Relaxed surfaces of ZnCd4Te5 (I-4)

Miller indices refer to the conventional cell with roughly a = 10.2 Å, c = 6.4 Å. A slab's termination, or an adsorbate's site, needn't be the most stable one. Unless it was free, the lattice is the bulk crystal's, which may come from another functional.

A (132) slab (20 Cd, 25 Te and 5 Zn atoms), relaxed in r2SCAN+rVV10 with the first 10 atoms held:
50
Lattice="7.8677 0 0 -2.6052 18.5506 0 0 0 23.7122" pbc="T T F"
Te 5.299 4.559 11.735
Te 2.618 0.92 11.847
Cd 2.598 3.735 11.828
Cd 0.04 11.134 11.823
Zn 2.631 14.833 11.847
Te 5.12 15.719 11.821
Cd 5.267 7.376 11.86
Te 2.654 12.191 11.855
Cd 5.225 18.537 11.876
Te 0.057 8.312 11.977
Te 2.762 0.79 7.006
Te 5.352 15.658 7.041
Te 0.151 8.416 7.1
Te 2.578 11.906 7.067
Te 5.464 4.481 7.216
Cd -2.258 18.291 7.848
Cd 2.998 3.403 7.871
Cd 5.682 7.16 7.867
Zn 0.368 10.863 7.886
Cd 2.967 14.526 7.867
Cd 3.898 0.033 9.456
Zn 6.518 3.725 9.49
Cd 1.22 7.452 9.515
Cd 3.855 11.177 9.46
Te -1.292 12.01 9.495
Cd -1.353 14.854 9.469
Te 6.534 1.065 9.608
Te 1.16 4.615 9.557
Te 3.9 8.356 9.609
Te 1.328 15.756 9.73
Te 1.346 15.723 13.978
Te 1.288 4.788 14.089
Te 3.786 8.323 14.089
Te -1.334 12.078 14.108
Te 6.57 0.913 14.22
Cd 6.514 3.756 14.203
Zn 1.273 7.448 14.209
Cd 3.86 11.16 14.245
Cd -1.368 14.912 14.192
Cd 1.276 18.54 14.234
Cd 2.944 3.418 15.84
Cd 5.597 7.127 15.811
Cd 0.435 10.851 15.844
Cd 3.058 14.601 15.847
Zn -2.24 18.289 15.804
Te 0.204 8.17 16.485
Te 2.584 0.78 16.596
Te 5.352 4.506 16.648
Te 5.414 15.849 16.605
Te 2.797 11.989 16.712

A (210) slab (20 Cd, 25 Te and 5 Zn atoms), relaxed in r2SCAN+rVV10:
50
Lattice="6.4346 0 0 0 22.7047 0 0 0 23.6688" pbc="T T F"
Te 4.872 0.006 7.01
Te 4.921 18.133 7.014
Te 4.758 9.203 7.059
Te 4.801 13.467 7.09
Te 5.004 4.577 7.194
Cd 3.596 15.847 7.826
Cd 3.587 20.409 7.834
Cd 3.58 2.299 7.863
Cd 3.572 6.841 7.881
Zn 3.578 11.342 7.879
Cd 6.279 9.09 9.416
Cd 6.245 0 9.46
Zn 6.283 4.54 9.474
Te 1.584 11.329 9.513
Cd 6.276 13.565 9.475
Cd 6.245 18.203 9.491
Te 1.384 2.365 9.555
Te 1.384 6.714 9.576
Te 1.453 15.889 9.576
Te 1.534 20.453 9.688
Te 4.832 4.519 11.726
Cd 3.088 2.277 11.802
Cd 3.123 6.782 11.796
Te 4.768 9.082 11.834
Te 4.631 18.272 11.848
Zn 3.078 20.434 11.834
Te 4.631 22.597 11.821
Cd 3.123 11.381 11.872
Te 4.832 13.644 11.943
Cd 3.088 15.886 11.867
Te 1.534 20.415 13.98
Te 1.453 2.275 14.093
Te 1.384 11.45 14.093
Te 1.384 15.799 14.114
Cd 6.276 4.599 14.194
Te 1.584 6.834 14.156
Zn 6.283 13.624 14.194
Cd 6.245 18.164 14.209
Cd 6.245 22.665 14.178
Cd 6.279 9.074 14.253
Cd 3.596 2.316 15.843
Zn 3.578 6.822 15.789
Cd 3.572 11.322 15.788
Cd 3.58 15.865 15.805
Cd 3.587 20.46 15.835
Te 5.004 13.587 16.475
Te 4.801 4.697 16.578
Te 4.758 8.961 16.61
Te 4.921 0.03 16.655
Te 4.872 18.157 16.659

A (310) slab (32 Cd, 40 Te and 8 Zn atoms), relaxed in r2SCAN+rVV10 with the first 30 atoms held:
80
Lattice="12.8693 0 0 3.2173 16.0546 0 0 0 27.2237" pbc="T T F"
Cd 6.431 14.133 11.321
Cd 12.866 14.133 11.321
Te 7.946 11.781 11.718
Te 14.38 11.781 11.718
Zn 6.435 9.633 12.006
Zn 12.869 9.633 12.006
Te 1.511 7.485 12.295
Te 7.946 7.485 12.295
Cd 6.431 5.133 12.692
Cd 12.866 5.133 12.692
Te 1.706 2.923 13.07
Te 8.141 2.923 13.07
Cd 6.438 0.686 13.295
Cd 12.873 0.686 13.295
Te 4.826 14.449 13.612
Te 11.261 14.449 13.612
Cd 3.221 12.158 13.929
Cd 9.656 12.158 13.929
Te 4.923 9.921 14.154
Te 11.358 9.921 14.154
Cd 3.214 7.711 14.532
Cd 9.648 7.711 14.532
Te 4.728 5.359 14.929
Te 11.163 5.359 14.929
Zn 3.217 3.211 15.217
Zn 9.652 3.211 15.217
Te 4.728 1.063 15.506
Te 11.163 1.063 15.506
Cd 6.431 14.766 15.903
Cd 12.866 14.766 15.903
Te 14.378 11.589 6.898
Te 8.295 6.618 7.565
Te 1.863 6.779 7.57
Cd 13.575 9.278 7.944
Te 8.153 2.042 8.298
Te 1.71 2.192 8.276
Cd 6.433 8.181 8.593
Cd 6.951 4.448 8.744
Cd 13.402 4.654 8.705
Te 4.955 13.984 8.939
Te 11.403 13.974 8.888
Cd 2.842 12.165 9.172
Zn 6.914 0.077 9.427
Zn 0.564 0.155 9.351
Te 11.387 9.343 9.823
Cd 9.652 7.13 10.044
Cd 3.146 7.27 10.004
Te 4.725 9.655 9.966
Cd 10.141 11.841 10.008
Te 11.226 4.818 10.42
Te 4.791 4.925 10.409
Cd 3.157 2.589 10.634
Cd 9.618 2.487 10.659
Te 11.381 0.304 10.949
Te 4.889 0.353 10.989
Te 8.132 12.523 16.242
Te 14.574 12.508 16.267
Cd 6.374 10.329 16.576
Cd 12.833 10.291 16.585
Te 14.441 7.936 16.814
Te 7.999 8.011 16.792
Cd 6.919 0.972 17.222
Te 1.496 3.209 17.249
Cd 12.792 5.604 17.226
Cd 6.435 5.692 17.185
Te 8.167 3.476 17.399
Zn 10.164 12.714 17.824
Zn 3.746 12.758 17.851
Cd 12.495 0.738 18.054
Te 11.411 14.897 18.34
Te 4.946 14.958 18.275
Cd 10.175 8.231 18.506
Cd 3.73 8.373 18.494
Cd 3.211 4.649 18.644
Te 11.344 10.7 18.921
Te 4.952 10.764 18.955
Cd 10.347 3.596 19.285
Te 11.497 6.103 19.65
Te 5.083 6.201 19.664
Te 11.208 1.313 20.352

A (310) slab (32 Cd, 40 Te and 8 Zn atoms), relaxed in r2SCAN+rVV10 with the first 28 atoms held:
80
Lattice="12.8693 0 0 3.2173 16.0546 0 0 0 27.2237" pbc="T T F"
Te 4.923 0.288 11.486
Te 11.358 0.288 11.486
Cd 6.431 14.133 11.863
Cd 12.866 14.133 11.863
Te 7.946 11.781 12.26
Te 14.38 11.781 12.26
Zn 6.435 9.633 12.549
Zn 12.869 9.633 12.549
Te 1.511 7.485 12.837
Te 7.946 7.485 12.837
Cd 6.431 5.133 13.234
Cd 12.866 5.133 13.234
Te 1.706 2.923 13.612
Te 8.141 2.923 13.612
Cd 6.438 0.686 13.838
Cd 12.873 0.686 13.838
Te 4.826 14.449 14.154
Te 11.261 14.449 14.154
Cd 3.221 12.158 14.471
Cd 9.656 12.158 14.471
Te 4.923 9.921 14.697
Te 11.358 9.921 14.697
Cd 3.214 7.711 15.074
Cd 9.648 7.711 15.074
Te 4.728 5.359 15.471
Te 11.163 5.359 15.471
Zn 3.217 3.211 15.76
Zn 9.652 3.211 15.76
Te 11.295 0.063 6.958
Te 8.281 11.108 7.482
Te 14.681 11.303 7.494
Cd 13.556 13.812 7.902
Te 8.255 6.595 8.118
Te 1.827 6.795 8.072
Cd 6.372 12.664 8.438
Cd 13.385 9.156 8.621
Cd 6.959 8.928 8.661
Te 8.164 2.135 8.789
Te 1.696 2.162 8.787
Zn 12.535 0.554 9.082
Cd 13.398 4.621 9.168
Cd 6.857 4.508 9.301
Te 11.204 13.89 9.57
Te 4.581 14.121 9.723
Zn 6.931 0.201 9.865
Cd 3.128 11.67 9.938
Cd 9.622 11.575 9.977
Te 11.301 9.34 10.442
Te 4.875 9.414 10.426
Cd 9.608 7.04 10.549
Cd 3.145 7.13 10.522
Te 11.254 4.785 10.942
Te 4.723 4.818 11.01
Cd 3.078 2.468 11.17
Cd 9.603 2.472 11.194
Te 4.715 1.03 16.028
Te 11.146 1.005 16.036
Cd 12.819 14.729 16.538
Cd 6.362 14.78 16.528
Te 8.104 12.538 16.779
Te 14.564 12.47 16.817
Cd 6.945 5.45 17.14
Cd 12.789 10.205 17.118
Cd 6.449 10.267 17.069
Te 14.257 7.756 17.251
Te 8.067 7.992 17.43
Cd 6.928 1.103 17.7
Cd 0.484 1.185 17.717
Te 1.929 3.483 18.032
Cd 12.573 5.191 17.996
Te 8.427 3.383 18.101
Zn 10.14 12.697 18.373
Zn 3.73 12.863 18.367
Cd 3.135 9.22 18.562
Te 11.3 14.934 18.884
Te 4.899 15.047 18.911
Cd 10.351 8.099 19.179
Te 11.341 10.699 19.447
Te 4.99 10.853 19.469
Te 11.32 5.873 20.286

A (310) slab (32 Cd, 40 Te and 8 Zn atoms), relaxed in r2SCAN+rVV10:
80
Lattice="6.4346 0 0 0 32.1093 0 0 0 27.2237" pbc="T T F"
Te 4.66 14.028 7.221
Te 1.535 29.854 7.354
Te 5.162 9.387 8.021
Te 1.783 25.316 8.009
Cd 3.739 11.786 8.354
Te 1.596 20.793 8.413
Zn 6.318 31.31 8.425
Te 5.066 4.958 8.542
Cd 0.343 27.561 8.519
Te 1.905 16.31 8.979
Cd 0.343 23.127 9.024
Cd 3.69 7.394 9.105
Cd 0.001 14.216 9.266
Te 4.548 0.478 9.554
Cd 0.398 18.487 9.557
Cd 3.393 3.358 9.816
Cd 3.036 30.175 9.776
Te 1.523 11.858 10.099
Te 4.582 27.844 10.179
Zn 6.421 9.746 10.28
Zn 3.068 25.616 10.259
Cd 3.085 21.032 10.75
Te 4.58 23.502 10.69
Te 1.511 7.546 10.787
Cd 6.297 5.3 11.095
Te 4.746 18.865 11.372
Cd 3.052 16.451 11.49
Te 1.478 2.946 11.656
Te 4.904 14.39 11.811
Cd 6.234 0.657 11.904
Te 1.428 30.473 12.052
Cd 3.227 12.168 12.318
Te 4.965 9.92 12.52
Te 1.548 25.937 12.456
Cd 6.267 28.171 12.455
Cd 6.308 23.669 12.913
Cd 3.159 7.837 13.088
Te 1.401 21.333 13.109
Te 4.669 5.402 13.395
Zn 6.309 19.141 13.444
Zn 3.091 3.335 13.78
Te 1.452 17.074 13.828
Te 4.618 1.144 14.115
Cd 6.376 14.64 14.136
Cd 3.091 30.917 14.311
Te 1.748 12.556 14.704
Cd 3.05 26.415 14.769
Te 4.766 28.648 14.767
Cd 0.01 10.309 14.906
Te 4.646 24.113 15.172
Cd 3.016 21.819 15.319
Te 1.686 8.086 15.413
Te 4.695 19.531 15.568
Cd 6.269 6.025 15.734
Te 1.529 3.611 15.852
Cd 3.08 17.176 16.128
Te 4.729 14.931 16.436
Cd 6.302 1.444 16.474
Te 1.363 31.084 16.534
Zn 3.204 12.73 16.944
Te 1.364 26.742 17.045
Zn 6.285 28.969 16.964
Te 4.74 10.619 17.124
Cd 0.176 19.118 17.408
Cd 6.253 24.411 17.448
Cd 3.616 3.989 17.667
Te 1.33 21.998 17.669
Cd 3.218 8.261 17.958
Cd 0.473 15.083 18.119
Te 5.122 6.167 18.245
Cd 3.56 31.458 18.2
Te 1.849 17.519 18.682
Cd 3.56 27.025 18.705
Te 4.813 1.684 18.811
Zn 3.1 23.275 18.799
Cd 0.521 10.691 18.87
Te 1.945 13.09 19.203
Te 5 29.27 19.214
Te 4.753 24.732 19.87
Te 1.443 8.449 20.003

A (110) slab (16 Cd, 20 Te and 4 Zn atoms), relaxed in r2SCAN+rVV10 with the first 16 atoms held:
40
Lattice="7.8677 0 0 2.6052 11.7441 0 0 0 28.7397" pbc="T T F"
Cd 7.83 3.505 12.089
Cd 5.199 9.377 12.089
Te 2.618 2.936 12.83
Te 7.855 8.808 12.83
Cd 3.961 5.297 13.571
Cd 9.198 11.169 13.571
Te 6.575 4.602 14.37
Te 3.944 10.474 14.37
Cd 2.598 1.168 15.021
Cd 7.834 7.04 15.021
Te 5.299 0.719 15.717
Te 2.668 6.591 15.717
Zn 6.552 2.936 16.42
Zn 3.921 8.808 16.42
Te 1.173 2.395 17.122
Te 6.41 8.267 17.122
Te 7.675 1.577 6.949
Cd 1.224 3.41 8.302
Te 4.016 3.499 8.303
Te 9.483 9.31 8.261
Cd 7.145 10.379 8.83
Zn 7.724 0.037 8.923
Zn 5.099 5.292 9.72
Te 7.699 5.33 9.914
Te 4.976 11.318 10.038
Cd 4.024 1.896 10.604
Cd 9.134 7.716 10.561
Te 6.652 1.038 11.252
Te 3.921 6.979 11.3
Cd 2.549 4.728 17.864
Cd 7.82 10.692 17.896
Te 2.79 10.262 18.347
Te 5.191 3.888 18.5
Cd 6.884 6.042 18.756
Cd 2.058 8.011 19.542
Cd 1.608 0.991 19.633
Te 1.271 5.587 20.301
Te 6.628 11.47 20.268
Cd 5.864 1.756 20.415
Te 8.166 2.171 21.697

A (132) slab (32 Cd, 40 Te and 8 Zn atoms), relaxed in r2SCAN+rVV10 with the first 24 atoms held:
80
Lattice="7.8677 0 0 -2.6052 18.5506 0 0 0 30.5304" pbc="T T F"
Te 0.057 8.312 11.977
Te 1.378 15.693 14.008
Cd 6.593 3.717 14.096
Te 1.339 4.775 14.128
Zn 1.316 7.417 14.12
Te 3.804 8.303 14.093
Cd 3.909 11.12 14.149
Te -1.303 12.054 14.12
Cd -1.323 14.869 14.101
Cd 1.346 18.51 14.133
Te 6.609 0.896 14.25
Te 0.063 8.276 16.281
Zn 0 0 16.392
Te 2.489 0.886 16.366
Cd 2.594 3.704 16.422
Te 5.25 4.638 16.392
Cd 5.229 7.453 16.374
Cd 0.03 11.094 16.406
Cd 2.672 14.851 16.368
Te 5.286 15.909 16.4
Te 2.688 12.03 16.522
Te 6.615 0.86 18.554
Cd 1.356 7.435 18.641
Te -1.432 12.02 18.639
Te 2.757 0.796 7
Te 5.343 15.657 7.031
Te 0.151 8.401 7.115
Te 2.574 11.906 7.06
Te 5.473 4.477 7.209
Cd 3.014 3.4 7.895
Cd 5.686 7.147 7.899
Zn 0.377 10.847 7.896
Cd 2.97 14.518 7.89
Cd -2.247 18.279 7.867
Cd 3.917 0.023 9.425
Cd 3.878 11.149 9.424
Cd -1.334 14.831 9.429
Zn 6.55 3.701 9.461
Cd 1.227 7.444 9.524
Te -1.277 11.992 9.507
Te 6.552 1.047 9.634
Te 1.181 4.606 9.59
Te 3.909 8.336 9.647
Te 1.333 15.751 9.752
Te 5.332 4.53 11.698
Te 2.637 0.898 11.816
Cd 0.058 11.141 11.849
Te 2.684 12.174 11.813
Te 5.142 15.691 11.78
Cd 2.623 3.72 11.861
Cd 5.276 7.343 11.904
Zn 2.639 14.823 11.867
Cd 5.238 18.511 11.909
Cd 3.918 0.013 18.611
Zn 3.949 11.116 18.639
Cd 6.607 3.686 18.652
Te 3.988 8.471 18.709
Cd -1.302 14.839 18.658
Te 1.363 15.749 18.708
Te 1.404 4.608 18.826
Te 2.657 12.016 20.765
Te 2.61 1.079 20.876
Te 5.116 4.618 20.883
Te -0.022 8.387 20.914
Cd 7.834 0.054 21.012
Zn 2.612 3.732 21.048
Cd -0.06 11.223 21.009
Te 5.298 15.762 21.005
Cd 5.183 7.448 21.1
Cd 2.622 14.823 21.092
Cd 6.927 3.421 22.603
Cd 1.749 7.154 22.641
Cd 4.366 10.903 22.641
Zn -0.921 14.594 22.604
Cd 1.658 18.265 22.628
Te 1.523 4.476 23.303
Te 6.667 0.805 23.448
Te -1.155 12.158 23.414
Te 1.288 15.638 23.42
Te 4.097 8.301 23.539

A (210) slab (32 Cd, 40 Te and 8 Zn atoms), relaxed in r2SCAN+rVV10 with the first 24 atoms held:
80
Lattice="6.4346 0 0 0 22.7047 0 0 0 30.4802" pbc="T T F"
Te 4.923 13.641 11.938
Cd 3.214 15.883 11.877
Te 1.706 20.416 14.001
Te 1.609 2.27 14.105
Cd 0.004 4.583 14.115
Cd 6.431 9.071 14.147
Te 1.511 11.456 14.087
Zn 0 13.623 14.105
Te 1.511 15.79 14.123
Cd 6.431 18.174 14.062
Cd 0.004 22.662 14.094
Te 1.706 6.83 14.208
Cd 3.214 11.363 16.333
Te 4.923 13.605 16.272
Cd 3.214 2.26 16.418
Te 4.728 4.644 16.357
Zn 3.217 6.811 16.375
Te 4.728 8.978 16.394
Cd 3.221 15.851 16.365
Te 4.826 18.164 16.375
Cd 3.221 20.477 16.386
Te 4.923 0.018 16.479
Te 1.706 6.793 18.542
Cd 6.431 4.551 18.603
Te 5.005 0.011 7.005
Te 4.862 9.197 7.049
Te 5.014 18.132 6.99
Te 4.923 13.464 7.092
Te 5.137 4.58 7.187
Cd 3.72 15.84 7.847
Cd 3.716 20.42 7.844
Cd 3.72 2.301 7.878
Cd 3.7 6.834 7.907
Zn 3.699 11.342 7.884
Cd 6.394 0.005 9.441
Cd 6.413 9.085 9.383
Cd 6.38 18.206 9.443
Zn 6.43 4.542 9.456
Te 1.707 11.327 9.525
Cd 6.391 13.555 9.482
Te 1.531 2.368 9.582
Te 1.521 6.716 9.614
Te 1.569 15.883 9.587
Te 1.667 20.452 9.706
Te 4.963 4.52 11.696
Cd 3.25 2.271 11.829
Te 4.879 9.069 11.791
Te 4.751 18.263 11.787
Zn 3.232 20.437 11.848
Te 4.774 22.593 11.799
Cd 3.25 6.765 11.858
Cd 3.255 11.364 11.888
Cd 0.037 9.07 18.592
Cd 0.033 13.669 18.622
Zn 0.015 22.702 18.632
Te 1.533 2.171 18.693
Te 1.662 11.365 18.69
Cd 0.033 18.163 18.651
Te 1.557 20.546 18.682
Te 1.746 15.914 18.785
Te 4.885 22.687 20.775
Te 4.786 4.551 20.893
Te 4.738 13.718 20.866
Te 4.748 18.066 20.899
Cd 3.163 2.228 21.037
Cd 3.174 6.879 20.998
Te 4.924 9.107 20.955
Zn 3.212 15.893 21.024
Cd 3.177 20.429 21.04
Cd 3.196 11.349 21.097
Cd 0.499 0.015 22.636
Cd 0.502 4.594 22.633
Zn 0.482 9.092 22.596
Cd 0.483 13.601 22.574
Cd 0.503 18.133 22.602
Te 1.919 15.854 23.294
Te 1.706 6.97 23.388
Te 1.645 11.237 23.431
Te 1.796 2.302 23.49
Te 1.787 20.423 23.476
